Relaxed structures: Rb2PoBr6

One point defect at a time was put into Rb2PoBr6: Br vacancy (3-fold site); Po vacancy. The perfect cell has 36 atoms. In each cell the atoms and the lattice relaxed.

Rb2PoBr6 (I4/m), relaxed in r2SCAN:
{"group": "I4/m", "cell": {"a": 7.642, "c": 11.356}, "sites": [["Br", "4e", 0, 0, 0.2451], ["Br", "8h", 0.2011, 0.2947, 0.5], ["Po", "2a", 0, 0, 0], ["Rb", "4d", 0, 0.5, 0.25]]}

A neutral Br vacancy (3-fold site) in Rb2PoBr6 (I4/m), 36-atom cell, spin-polarized, relaxed in r2SCAN:
35
Lattice="7.5669 7.5896 0 -7.7852 7.8079 0 0.1092 -7.6988 11.1579" pbc="T T T"
Po -0.164 7.599 0.048
Br 2.14 6.053 0.141
Br 5.249 9.091 0.103
Br 1.439 9.872 0.335
Br -1.753 13.003 0.26
Rb 0.03 3.751 2.548
Br 0.152 0.079 2.712
Rb -4.057 7.844 2.738
Br 3.72 3.728 2.806
Br -3.654 4.186 2.805
Br -0.416 7.423 2.818
Rb 3.583 7.716 2.997
Rb -0.018 11.564 3.094
Br 1.97 -1.923 5.579
Br -2.03 -1.683 5.579
Br 2.019 1.64 5.579
Br -1.562 2.336 5.579
Po 3.726 3.762 5.579
Po -3.629 4.152 5.579
Br 1.59 5.529 5.579
Br 1.868 9.456 5.579
Br -1.944 9.754 5.579
Rb 0.2 -3.833 8.064
Rb -3.983 0.126 8.161
Br -0.416 7.423 8.34
Rb 3.729 0.036 8.42
Br 0.152 0.079 8.446
Br 3.72 3.728 8.352
Br -3.654 4.186 8.353
Rb 0.03 3.751 8.61
Br 1.657 -5.525 10.823
Br -1.534 -2.394 10.898
Br -5.427 -1.536 11.017
Br -2.318 1.501 11.055
Po -0.164 7.599 11.11

A neutral Br vacancy (3-fold site) in Rb2PoBr6 (I4/m), 36-atom cell, spin-polarized, relaxed in PBEsol:
35
Lattice="7.469 7.4877 0 -7.6535 7.6722 0 0.0923 -7.58 11.0463" pbc="T T T"
Po -0.146 7.492 0.043
Br 2.139 5.938 0.148
Br 5.165 9.001 0.116
Br -1.727 12.789 0.24
Br 1.464 9.745 0.305
Rb 0.038 3.71 2.535
Br 0.147 0.07 2.708
Rb -3.976 7.71 2.675
Br 3.678 3.68 2.761
Br -3.606 4.109 2.762
Br -0.385 7.349 2.806
Rb 3.552 7.593 2.956
Rb 0.002 11.371 3.039
Br 1.858 -1.921 5.523
Br -2.025 -1.614 5.523
Br 2.031 1.544 5.523
Br -1.475 2.315 5.523
Po 3.68 3.709 5.523
Po -3.591 4.063 5.523
Br 1.528 5.441 5.523
Br 1.861 9.265 5.523
Br -1.831 9.618 5.523
Rb 0.186 -3.788 8.007
Rb -3.917 0.106 8.09
Br -0.385 7.349 8.24
Br 0.147 0.07 8.338
Br 3.678 3.68 8.285
Br -3.606 4.109 8.285
Rb 3.677 0.037 8.371
Rb 0.038 3.71 8.511
Br 1.649 -5.415 10.742
Br -1.542 -2.371 10.806
Br -5.33 -1.549 10.899
Br -2.304 1.513 10.93
Po -0.146 7.492 11.003

A neutral Po vacancy in Rb2PoBr6 (I4/m), 36-atom cell, spin-polarized, relaxed in r2SCAN:
{"group": "I4/m", "cell": {"a": 10.482, "c": 23.127}, "sites": [["Br", "4e", 0, 0, 0.1333], ["Br", "4e", 0, 0, 0.3802], ["Br", "8g", 0, 0.5, 0.1289], ["Br", "8h", 0.0063, 0.7923, 0], ["Br", "8h", 0.0162, 0.7353, 0.5], ["Br", "16i", 0.0575, 0.2433, 0.2514], ["Po", "2b", 0, 0, 0.5], ["Po", "4d", 0, 0.5, 0.25], ["Rb", "16i", 0.2398, 0.758, 0.1219]]}

A neutral Po vacancy in Rb2PoBr6 (I4/m), 36-atom cell, spin-polarized, relaxed in PBEsol (doubtful):
{"group": "I4/m", "cell": {"a": 10.278, "c": 23.056}, "sites": [["Br", "4e", 0, 0, 0.134], ["Br", "4e", 0, 0, 0.3802], ["Br", "8g", 0, 0.5, 0.1289], ["Br", "8h", 0.009, 0.1976, 0], ["Br", "8h", 0.021, 0.7311, 0.5], ["Br", "16i", 0.0587, 0.2394, 0.2518], ["Po", "2b", 0, 0, 0.5], ["Po", "4d", 0, 0.5, 0.25], ["Rb", "16i", 0.2373, 0.7584, 0.1234]]}
